Relaxed structures: Fm-3m BaS(100) on Fm-3m SrF2(110)

6 cells of BaS(100) on 5 of SrF2(110), with [01-3] along [1-11]; the film is strained by +1.1% and −4.7% in the plane and +0.9% along its normal. The learned potential PET-MAD placed the film on the substrate, for up to three pairs of terminations. DFT then relaxed up to 6 Å on each side of the interface, with the rest of the substrate held and the rest of the film rigid, and the same atoms of each slab alone.

The interface (36 Ba, 90 F, 36 S and 45 Sr atoms), relaxed in r2SCAN+rVV10:
207
Lattice="-8.1655 5.7739 0 -4.0827 -11.5477 0 0 0 50.4" pbc="T T F"
F -10.206 -7.129 7.582
F -6.123 -7.129 7.582
F -10.206 -4.42 7.589
F -6.123 -4.42 7.589
F -2.04 -4.42 7.589
F -10.206 -1.355 7.582
F -6.123 -1.355 7.582
F -2.04 -1.355 7.582
F -6.123 1.354 7.589
F -2.04 1.354 7.589
Sr -8.166 -5.774 7.717
Sr -4.083 -5.774 7.717
Sr -8.166 0 7.717
Sr -4.083 0 7.717
Sr 0 0 7.717
Sr -6.125 -8.661 9.541
Sr -10.208 -2.887 9.541
Sr -6.125 -2.887 9.541
Sr -2.042 -2.887 9.541
Sr -6.125 2.887 9.541
F -4.082 -10.101 9.629
F -8.165 -7.221 9.627
F -4.082 -7.221 9.627
F -8.165 -4.327 9.629
F -4.082 -4.327 9.629
F -8.165 -1.448 9.627
F -4.082 -1.448 9.627
F -8.165 1.447 9.629
F -4.082 1.447 9.629
F -8.165 4.326 9.627
F -6.124 -10.102 11.632
F -6.123 -7.222 11.63
F -10.207 -4.328 11.632
F -6.124 -4.328 11.632
F -2.041 -4.328 11.632
F -10.206 -1.448 11.63
F -6.123 -1.448 11.63
F -2.041 -1.448 11.63
F -6.124 1.446 11.632
F -6.123 4.326 11.63
Sr -8.166 -5.774 11.666
Sr -4.083 -5.774 11.666
Sr -8.166 0 11.666
Sr -4.083 0 11.666
Sr -0.001 0 11.666
F -4.083 -10.104 13.687
Sr -6.124 -8.661 13.687
F -8.165 -7.217 13.687
F -4.083 -7.217 13.687
F -8.165 -4.33 13.687
F -4.083 -4.33 13.687
Sr -10.207 -2.887 13.687
Sr -6.124 -2.887 13.687
Sr -2.041 -2.887 13.687
F -8.165 -1.444 13.687
F -4.083 -1.444 13.687
F -8.165 1.444 13.687
F -4.083 1.444 13.687
Sr -6.124 2.887 13.687
F -8.165 4.33 13.687
F -6.124 -7.217 15.728
Sr -8.165 -5.774 15.728
Sr -4.083 -5.774 15.728
F -10.207 -4.33 15.728
F -6.124 -4.33 15.728
F -2.041 -4.33 15.728
F -10.207 -1.443 15.728
F -6.124 -1.444 15.728
F -2.041 -1.444 15.728
Sr -8.165 0 15.728
Sr -4.083 0 15.728
Sr 0 0 15.728
F -6.124 1.444 15.728
F -2.041 1.443 15.728
F -6.124 4.33 15.728
F -4.083 -10.104 17.77
Sr -6.124 -8.661 17.77
F -8.165 -7.217 17.77
F -4.083 -7.217 17.77
F -8.165 -4.33 17.77
F -4.083 -4.33 17.77
Sr -10.207 -2.887 17.77
Sr -6.124 -2.887 17.77
Sr -2.041 -2.887 17.77
F -8.165 -1.444 17.77
F -4.083 -1.444 17.77
F -8.165 1.444 17.77
F -4.083 1.444 17.77
Sr -6.124 2.887 17.77
F -8.165 4.33 17.77
F -6.128 -7.199 19.816
Sr -12.241 -5.772 19.773
Sr -8.174 -5.759 19.808
Sr -4.084 -5.773 19.798
F -2.037 -4.351 19.819
F -10.192 -4.316 19.823
F -6.123 -4.331 19.804
F -6.139 -1.459 19.826
F -10.207 -1.442 19.807
F -2.03 -1.448 19.79
Sr -8.158 -0.015 19.812
Sr -4.09 -0.009 19.778
F -2.057 1.444 19.788
F -6.137 1.45 19.844
F -6.112 4.319 19.838
F -4.143 -10.068 21.745
Sr -6.117 -8.623 21.84
F -4.022 -1.48 21.759
F -4.066 1.456 21.8
F -8.176 4.309 21.784
F -8.204 -7.252 21.878
F -4.035 -7.219 21.863
F -8.115 -4.375 21.86
F -4.142 -4.338 21.862
Sr -10.163 -2.87 21.913
Sr -6.165 -2.9 21.921
Sr -2.055 -2.934 21.852
F -8.207 -1.401 21.87
F -8.135 1.463 21.898
Sr -6.128 2.878 21.943
F -10.26 -4.605 23.511
F -6.05 -1.182 23.547
Sr -3.957 -0.017 23.69
Sr -0.101 0.021 23.664
F -6.072 -10.042 23.828
Sr -4.103 -5.783 23.826
F -2.059 -1.492 23.807
F -6.038 -7.274 23.945
Sr -8.31 -5.957 23.862
Sr -8.027 0.16 23.884
F -2.183 -4.283 23.957
F -6.3 -4.498 24.097
F -10.051 -1.293 24.095
F -5.869 1.448 24.078
F -6.394 4.306 24.061
Ba -5.332 -8.677 26.325
Ba -2.948 -2.935 26.354
S -8.178 -7.542 26.73
S -10.32 -4.068 26.746
S -2.132 -0.024 26.692
S -8.261 1.703 26.73
S -4.136 -5.806 26.795
S -6.165 -1.776 26.774
Ba -7.043 -4.647 26.879
Ba -9.395 -1.203 26.863
Ba -5.231 1.076 26.873
Ba -7.122 4.617 26.852
S -5.177 -8.695 29.881
Ba -10.331 -3.926 29.942
S -3.107 -2.927 29.866
Ba -2.1 -0.037 29.883
Ba -8.162 -7.696 29.958
Ba -4.14 -5.814 29.95
S -7.191 -4.793 29.976
Ba -6.125 -1.923 29.95
S -9.262 -1.056 29.975
S -5.168 0.99 29.967
Ba -8.286 1.845 29.957
S -7.2 4.709 29.952
Ba -5.165 -8.7 33.162
S -8.227 -7.737 33.162
S -4.144 -5.813 33.162
Ba -7.206 -4.85 33.162
S -10.268 -3.888 33.162
Ba -3.124 -2.926 33.162
S -6.186 -1.964 33.162
Ba -9.248 -1.001 33.162
S -2.103 -0.039 33.162
Ba -5.165 0.923 33.162
S -8.227 1.886 33.162
Ba -7.206 4.773 33.162
S -5.165 -8.7 36.386
Ba -8.227 -7.737 36.386
Ba -4.144 -5.813 36.386
S -7.206 -4.85 36.386
Ba -10.268 -3.888 36.386
S -3.124 -2.926 36.386
Ba -6.186 -1.964 36.386
S -9.248 -1.001 36.386
Ba -2.103 -0.039 36.386
S -5.165 0.923 36.386
Ba -8.227 1.886 36.386
S -7.206 4.773 36.386
Ba -5.16 -8.699 39.613
S -8.226 -7.733 39.623
S -4.143 -5.808 39.623
Ba -7.201 -4.85 39.613
S -10.267 -3.884 39.623
Ba -3.119 -2.926 39.613
S -6.184 -1.959 39.623
Ba -9.243 -1.001 39.613
S -2.102 -0.034 39.623
Ba -5.16 0.924 39.613
S -8.226 1.89 39.623
Ba -7.201 4.773 39.613
S -5.158 -8.704 42.767
Ba -8.222 -7.743 42.784
Ba -4.139 -5.819 42.784
S -7.2 -4.855 42.767
Ba -10.263 -3.894 42.784
S -3.117 -2.93 42.767
Ba -6.18 -1.97 42.784
S -9.241 -1.005 42.767
Ba -2.098 -0.045 42.784
S -5.158 0.919 42.767
Ba -8.222 1.88 42.784
S -7.2 4.768 42.767

The strained slab of Fm-3m BaS(100) alone (36 Ba and 36 S atoms), relaxed in r2SCAN+rVV10:
72
Lattice="-8.1655 5.7739 0 -4.0827 -11.5477 0 0 0 30.24" pbc="T T F"
Ba -5.165 -8.71 7.111
S -8.226 -7.746 7.129
S -4.143 -5.822 7.129
Ba -7.206 -4.861 7.111
S -10.267 -3.897 7.129
Ba -3.124 -2.937 7.111
S -6.184 -1.972 7.129
Ba -9.248 -1.012 7.111
S -2.102 -0.048 7.129
Ba -5.165 0.913 7.111
S -8.226 1.877 7.129
Ba -7.206 4.762 7.111
S -5.17 -8.703 10.271
Ba -8.231 -7.743 10.28
Ba -4.148 -5.818 10.28
S -7.211 -4.854 10.271
Ba -10.272 -3.894 10.28
S -3.128 -2.929 10.271
Ba -6.189 -1.969 10.28
S -9.253 -1.004 10.271
Ba -2.107 -0.044 10.28
S -5.17 0.92 10.271
Ba -8.231 1.88 10.28
S -7.211 4.769 10.271
Ba -5.17 -8.704 13.507
S -8.232 -7.742 13.507
S -4.149 -5.817 13.507
Ba -7.211 -4.855 13.507
S -10.273 -3.893 13.507
Ba -3.129 -2.93 13.507
S -6.191 -1.968 13.507
Ba -9.253 -1.006 13.507
S -2.108 -0.043 13.507
Ba -5.17 0.919 13.507
S -8.232 1.881 13.507
Ba -7.211 4.768 13.507
S -5.17 -8.704 16.731
Ba -8.232 -7.742 16.731
Ba -4.149 -5.817 16.731
S -7.211 -4.855 16.731
Ba -10.273 -3.893 16.731
S -3.129 -2.93 16.731
Ba -6.191 -1.968 16.731
S -9.253 -1.006 16.731
Ba -2.108 -0.043 16.731
S -5.17 0.919 16.731
Ba -8.232 1.881 16.731
S -7.211 4.768 16.731
Ba -5.165 -8.704 19.958
S -8.231 -7.737 19.968
S -4.148 -5.813 19.968
Ba -7.206 -4.855 19.958
S -10.272 -3.888 19.968
Ba -3.123 -2.93 19.958
S -6.189 -1.963 19.968
Ba -9.248 -1.005 19.958
S -2.107 -0.039 19.968
Ba -5.165 0.919 19.958
S -8.231 1.886 19.968
Ba -7.206 4.768 19.958
S -5.163 -8.708 23.112
Ba -8.227 -7.748 23.129
Ba -4.144 -5.823 23.129
S -7.205 -4.859 23.112
Ba -10.268 -3.899 23.129
S -3.122 -2.935 23.112
Ba -6.185 -1.974 23.129
S -9.246 -1.01 23.112
Ba -2.103 -0.049 23.129
S -5.163 0.915 23.112
Ba -8.227 1.875 23.129
S -7.205 4.764 23.112
